Relaxed crystal structures

Ba2ZrSeS3 (Immm), relaxed in r2SCAN+rVV10:
{"group": "Immm", "cell": {"a": 5.158, "b": 4.966, "c": 15.77}, "sites": [["Ba", "4i", 0, 0, 0.3566], ["Zr", "2a", 0, 0, 0], ["Se", "2b", 0.5, 0, 0], ["S", "2d", 0, 0.5, 0], ["S", "4i", 0, 0, 0.1635]]}

Ba3Zr2Se3S4 (I4/mmm), relaxed in r2SCAN+rVV10:
{"group": "I4/mmm", "cell": {"a": 4.993, "c": 26.755}, "sites": [["Ba", "2b", 0, 0, 0.5], ["Ba", "4e", 0, 0, 0.3208], ["Zr", "4e", 0, 0, 0.1012], ["Se", "2a", 0, 0, 0], ["S", "8g", 0, 0.5, 0.0968], ["Se", "4e", 0, 0, 0.1998]]}

Ba3Zr2Te3S4 (I4/mmm), relaxed in r2SCAN+rVV10:
{"group": "I4/mmm", "cell": {"a": 5.027, "c": 28.684}, "sites": [["Ba", "2b", 0, 0, 0.5], ["Ba", "4e", 0, 0, 0.3258], ["Zr", "4e", 0, 0, 0.1029], ["Te", "2a", 0, 0, 0], ["S", "8g", 0, 0.5, 0.0982], ["Te", "4e", 0, 0, 0.2024]]}

BaZrTeS2 (P4/nmm), relaxed in r2SCAN+rVV10:
{"group": "P4/nmm", "origin": 2, "cell": {"a": 7.095, "c": 5.843}, "sites": [["Zr", "2a", 0.75, 0.25, 0], ["Te", "2b", 0.75, 0.25, 0.5], ["Ba", "2c", 0.25, 0.25, 0.362], ["S", "4d", 0, 0, 0]]}

Ba2ZrTe2S2 (I4/mmm), relaxed in r2SCAN+rVV10:
{"group": "I4/mmm", "cell": {"a": 5.026, "c": 17.404}, "sites": [["Ba", "4e", 0, 0, 0.3693], ["Zr", "2a", 0, 0, 0], ["S", "4c", 0, 0.5, 0], ["Te", "4e", 0, 0, 0.1684]]}

Ba3Zr2Te2S5 (I4/mmm), relaxed in r2SCAN+rVV10:
{"group": "I4/mmm", "cell": {"a": 5.026, "c": 27.29}, "sites": [["Ba", "2b", 0, 0, 0.5], ["Ba", "4e", 0, 0, 0.3276], ["Zr", "4e", 0, 0, 0.0926], ["S", "2a", 0, 0, 0], ["S", "8g", 0, 0.5, 0.0902], ["Te", "4e", 0, 0, 0.1989]]}

Ba2ZrTiS6 (I4/m), relaxed in r2SCAN+rVV10:
{"group": "I4/m", "cell": {"a": 6.846, "c": 9.995}, "sites": [["Ba", "4d", 0, 0.5, 0.25], ["Zr", "2a", 0, 0, 0], ["Ti", "2b", 0, 0, 0.5], ["S", "4e", 0, 0, 0.2547], ["S", "8h", 0.3024, 0.2101, 0]]}

BaTiS3 (P63/mmc), relaxed in r2SCAN+rVV10:
{"group": "P6_3/mmc", "cell": {"a": 6.732, "c": 5.81}, "sites": [["Ba", "2d", "1/3", "2/3", 0.75], ["Ti", "2a", 0, 0, 0], ["S", "6h", 0.1661, 0.3322, 0.25]]}

Ba2ZrTiS6 (I4), relaxed in r2SCAN+rVV10:
{"group": "I4", "cell": {"a": 6.824, "c": 10.089}, "sites": [["Ba", "4b", 0, 0.5, 0.253], ["Zr", "2a", 0, 0, 0.0166], ["Ti", "2a", 0, 0, 0.5197], ["S", "2a", 0, 0, 0.2584], ["S", "2a", 0, 0, 0.7497], ["S", "8c", 0.3044, 0.2084, 0.0009]]}
